Relaxed structures from a DFT study of MoO2Cl2 adsorbed on bare Ru(0001)

They can include metastable forms and reference structures, such as a clean host or a free molecule. Learned potentials proposed many of the starting structures, and made any amorphous part.

A slab (Cl2MoO2Ru64), relaxed in r2SCAN+rVV10 with the first 32 atoms held:
69
Lattice="10.788 0 0 -5.394 9.3427 0 0 0 27" pbc="T T F"
Ru 0 1.557 5
Ru 2.697 1.557 5
Ru 5.394 1.557 5
Ru 8.091 1.557 5
Ru -1.349 3.893 5
Ru 1.349 3.893 5
Ru 4.045 3.893 5
Ru 6.743 3.893 5
Ru -2.697 6.229 5
Ru 0 6.229 5
Ru 2.697 6.229 5
Ru 5.394 6.229 5
Ru -4.045 8.564 5
Ru -1.349 8.564 5
Ru 1.349 8.564 5
Ru 4.045 8.564 5
Ru 1.349 0.779 7.126
Ru 4.045 0.779 7.126
Ru 6.743 0.779 7.126
Ru 9.44 0.779 7.126
Ru 0 3.114 7.126
Ru 2.697 3.114 7.126
Ru 5.394 3.114 7.126
Ru 8.091 3.114 7.126
Ru -1.349 5.45 7.126
Ru 1.349 5.45 7.126
Ru 4.045 5.45 7.126
Ru 6.743 5.45 7.126
Ru -2.697 7.786 7.126
Ru 0 7.786 7.126
Ru 2.697 7.786 7.126
Ru 5.394 7.786 7.126
Ru 2.698 1.551 9.247
Ru 8.107 1.558 9.249
Ru -1.338 3.893 9.249
Ru 1.361 3.884 9.221
Ru 6.754 3.886 9.239
Ru 0.003 6.22 9.236
Ru -1.351 8.562 9.242
Ru 4.054 8.562 9.243
Ru 0.006 1.551 9.258
Ru 5.405 1.56 9.253
Ru 4.052 3.885 9.251
Ru -2.688 6.221 9.258
Ru 2.699 6.221 9.265
Ru 5.397 6.228 9.25
Ru -4.037 8.557 9.256
Ru 1.365 8.556 9.25
Ru 1.337 0.775 11.291
Ru 4.052 0.779 11.3
Ru 6.734 0.788 11.299
Ru 9.47 0.801 11.292
Ru 0.013 3.118 11.299
Ru 2.674 3.092 11.284
Ru 5.42 3.123 11.279
Ru 8.106 3.129 11.292
Ru -1.344 5.431 11.3
Ru 1.322 5.407 11.334
Ru 6.772 5.455 11.284
Ru -2.728 7.756 11.293
Ru -0.026 7.796 11.299
Ru 2.731 7.836 11.337
Ru 5.432 7.81 11.29
Ru 4.106 5.404 11.351
Cl 5.341 0.044 13.221
O 2.649 7.834 13.383
Mo 2.182 6.11 13.54
Cl 4.238 5.007 13.819
O 0.981 5.793 14.686

A slab (Cl2MoO2Ru64), relaxed in r2SCAN+rVV10 with the first 32 atoms held:
69
Lattice="10.788 0 0 -5.394 9.3427 0 0 0 27" pbc="T T F"
Ru 0 1.557 5
Ru 2.697 1.557 5
Ru 5.394 1.557 5
Ru 8.091 1.557 5
Ru -1.349 3.893 5
Ru 1.349 3.893 5
Ru 4.045 3.893 5
Ru 6.743 3.893 5
Ru -2.697 6.229 5
Ru 0 6.229 5
Ru 2.697 6.229 5
Ru 5.394 6.229 5
Ru -4.045 8.564 5
Ru -1.349 8.564 5
Ru 1.349 8.564 5
Ru 4.045 8.564 5
Ru 1.349 0.779 7.126
Ru 4.045 0.779 7.126
Ru 6.743 0.779 7.126
Ru 9.44 0.779 7.126
Ru 0 3.114 7.126
Ru 2.697 3.114 7.126
Ru 5.394 3.114 7.126
Ru 8.091 3.114 7.126
Ru -1.349 5.45 7.126
Ru 1.349 5.45 7.126
Ru 4.045 5.45 7.126
Ru 6.743 5.45 7.126
Ru -2.697 7.786 7.126
Ru 0 7.786 7.126
Ru 2.697 7.786 7.126
Ru 5.394 7.786 7.126
Ru 5.405 1.554 9.221
Ru 1.359 3.887 9.25
Ru 6.758 3.893 9.247
Ru -2.694 6.213 9.241
Ru 2.7 6.231 9.242
Ru -1.34 8.564 9.226
Ru 1.358 8.569 9.249
Ru 2.71 1.547 9.253
Ru 0.016 1.551 9.255
Ru 8.098 1.551 9.259
Ru -1.34 3.879 9.255
Ru 4.05 3.889 9.253
Ru 0.014 6.223 9.251
Ru 5.402 6.227 9.259
Ru -4.046 8.567 9.26
Ru 4.051 8.556 9.251
Ru 4.093 0.785 11.328
Ru 6.737 0.787 11.295
Ru 9.421 0.784 11.293
Ru -0.029 3.122 11.287
Ru 5.43 3.128 11.286
Ru 8.092 3.089 11.293
Ru 2.705 3.201 11.347
Ru -1.336 5.445 11.303
Ru 6.71 5.428 11.286
Ru 1.365 5.457 11.284
Ru 4.065 5.472 11.29
Ru -2.688 7.749 11.295
Ru -0.008 7.793 11.311
Ru 2.706 7.79 11.295
Ru 5.372 7.761 11.293
Ru 1.286 0.735 11.357
Cl -1.358 6.953 13.233
O 1.372 0.701 13.431
Mo 2.986 1.446 13.441
O 2.756 3.211 13.413
Cl 4.409 0.751 15.064

A slab (Cl2MoO2Ru64), relaxed in rev-vdW-DF2 with the first 32 atoms held:
69
Lattice="10.8452 0 0 -5.4226 9.3922 0 0 0 27.1431" pbc="T T F"
Ru 0 1.565 5.026
Ru 2.711 1.565 5.026
Ru 5.423 1.565 5.026
Ru 8.134 1.565 5.026
Ru -1.356 3.914 5.026
Ru 1.356 3.914 5.026
Ru 4.066 3.914 5.026
Ru 6.779 3.914 5.026
Ru -2.711 6.262 5.026
Ru 0 6.262 5.026
Ru 2.711 6.262 5.026
Ru 5.423 6.262 5.026
Ru -4.066 8.609 5.026
Ru -1.356 8.609 5.026
Ru 1.356 8.609 5.026
Ru 4.066 8.609 5.026
Ru 1.356 0.783 7.164
Ru 4.066 0.783 7.164
Ru 6.779 0.783 7.164
Ru 9.49 0.783 7.164
Ru 0 3.131 7.164
Ru 2.711 3.131 7.164
Ru 5.423 3.131 7.164
Ru 8.134 3.131 7.164
Ru -1.356 5.479 7.164
Ru 1.356 5.479 7.164
Ru 4.066 5.479 7.164
Ru 6.779 5.479 7.164
Ru -2.711 7.827 7.164
Ru 0 7.827 7.164
Ru 2.711 7.827 7.164
Ru 5.423 7.827 7.164
Ru 4.073 8.565 9.231
Ru 0.031 1.58 9.276
Ru 2.718 1.565 9.307
Ru 5.431 1.564 9.305
Ru 8.115 1.58 9.278
Ru -1.348 3.912 9.319
Ru 1.362 3.919 9.293
Ru 4.074 3.909 9.316
Ru 6.786 3.917 9.293
Ru -2.706 6.254 9.299
Ru 0.007 6.253 9.296
Ru 2.714 6.262 9.315
Ru 5.431 6.263 9.317
Ru -4.064 8.609 9.297
Ru -1.349 8.613 9.292
Ru 1.365 8.608 9.297
Ru 9.496 0.796 11.23
Ru 4.072 0.791 11.348
Ru -2.679 7.806 11.346
Ru -0.032 7.801 11.348
Ru 1.392 0.741 11.386
Ru 6.745 0.736 11.388
Ru 2.738 3.148 11.354
Ru 5.404 3.15 11.355
Ru -1.352 5.522 11.356
Ru 1.365 5.494 11.357
Ru 4.071 5.458 11.359
Ru 6.775 5.491 11.355
Ru 2.701 7.851 11.38
Ru 5.439 7.851 11.382
Ru 0.061 3.161 11.451
Ru 8.08 3.157 11.454
Mo 9.5 1.928 13.411
O 0.073 3.025 13.53
O 8.072 3.009 13.535
Cl 2.336 9.248 13.53
Cl -5.038 9.258 13.536

A slab (Cl2MoO2Ru64), relaxed in vdW-DF2 with the first 32 atoms held:
69
Lattice="11.1785 0 0 -5.5893 9.6809 0 0 0 27.9774" pbc="T T F"
Ru 0 1.613 5.181
Ru 2.795 1.613 5.181
Ru 5.589 1.613 5.181
Ru 8.384 1.613 5.181
Ru -1.398 4.034 5.181
Ru 1.398 4.034 5.181
Ru 4.191 4.034 5.181
Ru 6.987 4.034 5.181
Ru -2.795 6.455 5.181
Ru 0 6.455 5.181
Ru 2.795 6.455 5.181
Ru 5.589 6.455 5.181
Ru -4.191 8.874 5.181
Ru -1.398 8.874 5.181
Ru 1.398 8.874 5.181
Ru 4.191 8.874 5.181
Ru 1.398 0.807 7.384
Ru 4.191 0.807 7.384
Ru 6.987 0.807 7.384
Ru 9.782 0.807 7.384
Ru 0 3.227 7.384
Ru 2.795 3.227 7.384
Ru 5.589 3.227 7.384
Ru 8.384 3.227 7.384
Ru -1.398 5.647 7.384
Ru 1.398 5.647 7.384
Ru 4.191 5.647 7.384
Ru 6.987 5.647 7.384
Ru -2.795 8.068 7.384
Ru 0 8.068 7.384
Ru 2.795 8.068 7.384
Ru 5.589 8.068 7.384
Ru 4.197 8.828 9.515
Ru 0.034 1.631 9.562
Ru 2.799 1.611 9.597
Ru 5.599 1.611 9.594
Ru 8.362 1.631 9.566
Ru -1.39 4.029 9.607
Ru 1.404 4.041 9.578
Ru 4.199 4.029 9.601
Ru 6.993 4.038 9.578
Ru -2.789 6.445 9.583
Ru 0.006 6.444 9.581
Ru 2.799 6.458 9.606
Ru 5.596 6.459 9.607
Ru -4.189 8.873 9.583
Ru -1.391 8.877 9.576
Ru 1.406 8.872 9.583
Ru 9.789 0.827 11.572
Ru 1.443 0.757 11.731
Ru 4.196 0.817 11.693
Ru 6.943 0.75 11.735
Ru 2.822 3.244 11.698
Ru 5.57 3.249 11.699
Ru 4.197 5.622 11.706
Ru -1.394 5.692 11.701
Ru 1.406 5.662 11.702
Ru 6.983 5.66 11.699
Ru -2.76 8.042 11.69
Ru -0.035 8.036 11.69
Ru 2.784 8.089 11.725
Ru 5.604 8.089 11.726
Ru 0.078 3.26 11.8
Ru 8.313 3.256 11.802
Mo 9.784 1.961 13.83
O 0.044 3.061 13.943
O 8.344 3.058 13.944
Cl -5.192 9.54 14.034
Cl 2.389 9.543 14.029

A slab (Cl2MoO2Ru64), relaxed in rev-vdW-DF2 with the first 32 atoms held:
69
Lattice="10.8452 0 0 -5.4226 9.3922 0 0 0 27.1431" pbc="T T F"
Ru 0 1.565 5.026
Ru 2.711 1.565 5.026
Ru 5.423 1.565 5.026
Ru 8.134 1.565 5.026
Ru -1.356 3.914 5.026
Ru 1.356 3.914 5.026
Ru 4.066 3.914 5.026
Ru 6.779 3.914 5.026
Ru -2.711 6.262 5.026
Ru 0 6.262 5.026
Ru 2.711 6.262 5.026
Ru 5.423 6.262 5.026
Ru -4.066 8.609 5.026
Ru -1.356 8.609 5.026
Ru 1.356 8.609 5.026
Ru 4.066 8.609 5.026
Ru 1.356 0.783 7.164
Ru 4.066 0.783 7.164
Ru 6.779 0.783 7.164
Ru 9.49 0.783 7.164
Ru 0 3.131 7.164
Ru 2.711 3.131 7.164
Ru 5.423 3.131 7.164
Ru 8.134 3.131 7.164
Ru -1.356 5.479 7.164
Ru 1.356 5.479 7.164
Ru 4.066 5.479 7.164
Ru 6.779 5.479 7.164
Ru -2.711 7.827 7.164
Ru 0 7.827 7.164
Ru 2.711 7.827 7.164
Ru 5.423 7.827 7.164
Ru 0.016 1.56 9.304
Ru 2.723 1.556 9.301
Ru 5.431 1.563 9.27
Ru 8.14 1.56 9.305
Ru -1.347 3.9 9.301
Ru 1.365 3.908 9.298
Ru 4.07 3.91 9.302
Ru 6.791 3.914 9.293
Ru -2.71 6.248 9.289
Ru 0.014 6.256 9.298
Ru 2.712 6.264 9.289
Ru 5.43 6.261 9.305
Ru -4.068 8.613 9.309
Ru -1.349 8.61 9.275
Ru 1.364 8.614 9.297
Ru 4.072 8.602 9.297
Ru -0.032 3.141 11.348
Ru 5.458 3.144 11.348
Ru 1.373 5.487 11.345
Ru 4.084 5.504 11.35
Ru 6.744 5.457 11.347
Ru 1.291 0.739 11.421
Ru 4.114 0.788 11.389
Ru 6.772 0.792 11.355
Ru 9.469 0.788 11.353
Ru 8.134 3.107 11.352
Ru 2.718 3.219 11.413
Ru -1.344 5.472 11.362
Ru -2.705 7.793 11.357
Ru -0.006 7.836 11.37
Ru 2.719 7.831 11.356
Ru 5.4 7.802 11.353
Cl -1.361 6.991 13.288
O 1.365 0.712 13.497
Mo 2.988 1.462 13.511
O 2.758 3.238 13.481
Cl 4.413 0.755 15.134

A slab (Cl2MoO2Ru64), relaxed in vdW-DF2 with the first 32 atoms held:
69
Lattice="11.1785 0 0 -5.5893 9.6809 0 0 0 27.9774" pbc="T T F"
Ru 0 1.613 5.181
Ru 2.795 1.613 5.181
Ru 5.589 1.613 5.181
Ru 8.384 1.613 5.181
Ru -1.398 4.034 5.181
Ru 1.398 4.034 5.181
Ru 4.191 4.034 5.181
Ru 6.987 4.034 5.181
Ru -2.795 6.455 5.181
Ru 0 6.455 5.181
Ru 2.795 6.455 5.181
Ru 5.589 6.455 5.181
Ru -4.191 8.874 5.181
Ru -1.398 8.874 5.181
Ru 1.398 8.874 5.181
Ru 4.191 8.874 5.181
Ru 1.398 0.807 7.384
Ru 4.191 0.807 7.384
Ru 6.987 0.807 7.384
Ru 9.782 0.807 7.384
Ru 0 3.227 7.384
Ru 2.795 3.227 7.384
Ru 5.589 3.227 7.384
Ru 8.384 3.227 7.384
Ru -1.398 5.647 7.384
Ru 1.398 5.647 7.384
Ru 4.191 5.647 7.384
Ru 6.987 5.647 7.384
Ru -2.795 8.068 7.384
Ru 0 8.068 7.384
Ru 2.795 8.068 7.384
Ru 5.589 8.068 7.384
Ru 0.014 1.607 9.589
Ru 2.809 1.603 9.596
Ru 5.595 1.61 9.552
Ru 8.389 1.608 9.591
Ru -1.39 4.022 9.588
Ru 1.406 4.03 9.582
Ru 4.192 4.031 9.585
Ru 7 4.035 9.576
Ru -2.794 6.438 9.574
Ru 0.013 6.449 9.585
Ru 2.793 6.457 9.572
Ru 5.595 6.455 9.586
Ru -4.194 8.88 9.6
Ru -1.391 8.879 9.56
Ru 1.401 8.88 9.587
Ru 4.196 8.868 9.581
Ru 6.977 0.816 11.702
Ru 9.759 0.812 11.699
Ru -0.034 3.238 11.691
Ru 5.631 3.244 11.687
Ru 8.385 3.201 11.697
Ru -1.385 5.634 11.707
Ru 6.946 5.625 11.688
Ru 1.418 5.656 11.688
Ru 4.21 5.675 11.692
Ru -2.795 8.028 11.694
Ru 5.564 8.04 11.697
Ru 0 8.083 11.718
Ru 2.801 8.073 11.701
Ru 1.324 0.76 11.765
Ru 4.245 0.816 11.774
Ru 2.801 3.326 11.753
Cl -1.406 7.177 13.745
O 1.498 0.712 13.908
O 2.912 3.273 13.891
Mo 3.136 1.477 13.953
Cl 4.542 0.77 15.648
